Relaxed structures: In0.125Ga0.875Sb/Al0.25Ga0.75As0.3125Sb0.6875 on GaAs0.1875Sb0.8125(110)

Each layer is strained to the substrate's lattice, and an alloy is one quasirandom cell.

Bulk In0.125Ga0.875Sb, strained in its (110) plane (14 Ga, 2 In and 16 Sb atoms), relaxed in r2SCAN+rVV10:
32
Lattice="8.5178 0 0 0 12.046 0 0 0 8.8433" pbc="T T T"
In 8.507 0.012 1.122
Sb 6.389 4.496 1.104
Ga 4.279 6.059 1.123
Ga 8.498 6.063 1.122
Sb 2.211 10.444 1.105
Sb 6.31 10.421 1.112
Ga 4.275 12.033 1.125
Sb 2.129 4.577 1.202
Sb 4.262 1.485 3.317
Ga 2.153 3.049 3.338
Ga 6.369 3.052 3.333
Sb 4.275 7.513 3.328
Sb 8.503 7.537 3.316
Ga 2.145 9.029 3.332
Ga 6.375 9.034 3.331
Sb 0.002 1.57 3.408
Sb 2.139 4.604 5.439
Sb 6.37 4.524 5.527
Ga 4.276 6.07 5.512
Ga 8.495 6.068 5.511
Sb 2.132 10.52 5.526
Sb 6.388 10.499 5.512
Ga 4.273 12.038 5.511
Ga 8.506 12.035 5.505
Sb 8.432 1.489 7.64
Sb 4.339 1.403 7.742
Ga 6.363 3.047 7.72
In 2.151 3.065 7.728
Sb 0.001 7.51 7.738
Sb 4.258 7.486 7.727
Ga 2.145 9.026 7.72
Ga 6.374 9.022 7.718

Bulk Al0.25Ga0.75As0.3125Sb0.6875, strained in its (110) plane (4 Al, 5 As, 12 Ga and 11 Sb atoms), relaxed in r2SCAN+rVV10:
32
Lattice="8.5178 0 0 0 12.046 0 0 0 8.4258" pbc="T T T"
Ga 4.258 6.043 1.046
Al 8.414 12.027 0.953
Sb 2.091 4.53 1.055
Sb 6.425 4.531 1.057
Sb 2.11 10.546 1.062
As 6.422 10.536 1.055
Ga 4.364 11.933 1.072
Ga 8.516 6.158 1.163
Sb 4.28 1.442 3.175
Sb 8.5 1.446 3.165
Ga 2.128 2.97 3.163
Ga 6.391 2.995 3.18
Sb 4.269 7.6 3.182
As 8.502 7.628 3.182
Ga 2.029 9.055 3.25
Ga 6.483 9.122 3.172
Ga 8.499 6.137 5.167
Sb 2.091 4.529 5.271
Sb 6.426 4.529 5.272
Ga 4.275 6.015 5.279
As 6.416 10.54 5.27
As 2.099 10.551 5.25
Ga 4.266 11.872 5.251
Ga 8.506 11.962 5.328
As 8.499 1.408 7.348
Al 2.132 9.126 7.259
Sb 4.273 1.426 7.361
Al 2 2.884 7.375
Al 6.514 2.905 7.36
Sb 4.279 7.602 7.356
Sb 8.504 7.606 7.362
Ga 6.395 9.175 7.37

A superlattice of the two layers (8 Al, 10 As, 52 Ga, 4 In and 54 Sb atoms), relaxed in r2SCAN:
128
Lattice="8.5178 0 0 0 12.046 0 0 0 34.5383" pbc="T T T"
In 0.007 0.116 1.052
Sb 2.109 4.463 1.087
Sb 6.406 4.462 1.133
Ga 4.259 6 1.1
Ga 8.515 6.035 1.112
Sb 2.201 10.494 1.135
Sb 6.323 10.507 1.073
Ga 4.258 0.036 1.179
Ga 2.148 3.076 3.326
Sb 4.268 7.497 3.291
Sb 8.507 7.523 3.3
Ga 2.138 9.027 3.326
Ga 6.378 9.039 3.261
Sb 4.262 1.517 3.365
Sb -0.001 1.59 3.404
Ga 6.371 3.077 3.38
Sb 2.141 4.631 5.427
Ga 4.278 6.1 5.512
Ga 8.492 6.087 5.52
Sb 2.133 10.517 5.52
Sb 6.381 10.48 5.483
Ga 4.274 12.036 5.522
Ga 8.499 12.022 5.478
Sb 6.369 4.548 5.556
Sb 8.43 1.48 7.622
Sb 4.339 1.405 7.744
Ga 6.365 3.046 7.722
In 2.147 3.068 7.708
Sb 0.001 7.529 7.745
Sb 4.257 7.507 7.731
Ga 2.142 9.044 7.723
Ga 6.375 9.039 7.722
Sb 6.391 4.507 9.936
Sb 2.209 10.454 9.949
In 8.509 0.03 9.973
Sb 2.124 4.583 10.032
Ga 4.277 6.064 9.957
Ga 8.497 6.077 9.966
Sb 6.313 10.429 9.976
Ga 4.275 12.038 9.967
Sb 4.259 1.506 12.142
Ga 2.154 3.079 12.185
Ga 6.368 3.066 12.153
Sb 4.271 7.504 12.174
Sb 8.506 7.538 12.172
Ga 2.147 9.032 12.168
Ga 6.372 9.033 12.204
Sb 0.004 1.593 12.262
Ga 4.277 0.018 14.327
Sb 2.142 4.595 14.324
Sb 2.134 10.544 14.342
Ga 8.502 0.006 14.353
Sb 6.377 4.518 14.352
Ga 4.287 6.08 14.377
Ga 8.492 6.069 14.372
Sb 6.386 10.517 14.387
Ga 6.397 3.045 16.535
Ga 2.129 9.049 16.529
Sb 4.363 1.399 16.567
Sb 8.411 1.394 16.575
In 2.12 3.015 16.604
Sb 8.505 7.548 16.582
Sb 4.279 7.56 16.557
Ga 6.396 9.118 16.669
Sb 6.409 4.559 18.714
Ga 4.275 6.093 18.749
Sb 2.123 10.496 18.724
Ga 4.382 11.889 18.705
Al 8.388 11.907 18.723
As 6.402 10.447 18.787
Sb 2.106 4.635 18.852
Ga 8.498 6.185 18.861
Sb 4.282 1.415 20.811
Ga 6.391 2.977 20.816
Sb 8.503 1.426 20.856
Ga 2.135 2.948 20.855
Sb 4.275 7.608 20.903
As 8.498 7.639 20.887
Ga 2.039 9.053 20.948
Ga 6.473 9.109 20.92
Sb 6.431 4.504 22.93
Ga 8.504 6.119 22.85
As 2.1 10.555 22.945
Ga 4.268 11.879 22.926
Sb 2.089 4.5 22.971
Ga 4.274 5.984 22.968
As 6.419 10.553 22.978
Ga 8.509 11.97 23.031
Al 2.133 9.115 24.947
Sb 4.272 1.43 25.043
As 8.499 1.41 25.047
Al 6.515 2.904 25.043
Sb 4.28 7.584 25.041
Sb 8.505 7.591 25.046
Al 1.997 2.877 25.079
Ga 6.395 9.163 25.052
As 6.422 10.531 27.149
Al 8.414 12.016 27.059
Sb 2.092 4.518 27.181
Sb 6.424 4.519 27.179
Ga 4.259 6.034 27.167
Sb 2.112 10.541 27.174
Ga 4.368 11.93 27.179
Ga -0.001 6.145 27.278
Sb 4.284 1.421 29.304
Sb 8.496 1.428 29.267
Ga 2.129 2.943 29.28
Ga 6.392 2.986 29.314
Sb 4.272 7.604 29.294
As 8.501 7.629 29.284
Ga 6.483 9.122 29.255
Ga 2.031 9.053 29.367
Ga 8.506 6.139 31.266
As 6.417 10.521 31.349
Sb 2.092 4.538 31.353
Sb 6.424 4.537 31.405
Ga 4.266 6.005 31.378
As 2.097 10.529 31.389
Ga 4.264 11.85 31.391
Ga 8.509 11.948 31.428
As 0.003 1.499 33.355
Al 2.139 9.114 33.41
Ga 6.37 9.083 33.375
Sb 4.254 1.436 33.487
Al 2.022 2.917 33.452
Al 6.495 2.904 33.494
Sb 4.253 7.538 33.487
Sb 8.515 7.573 33.48
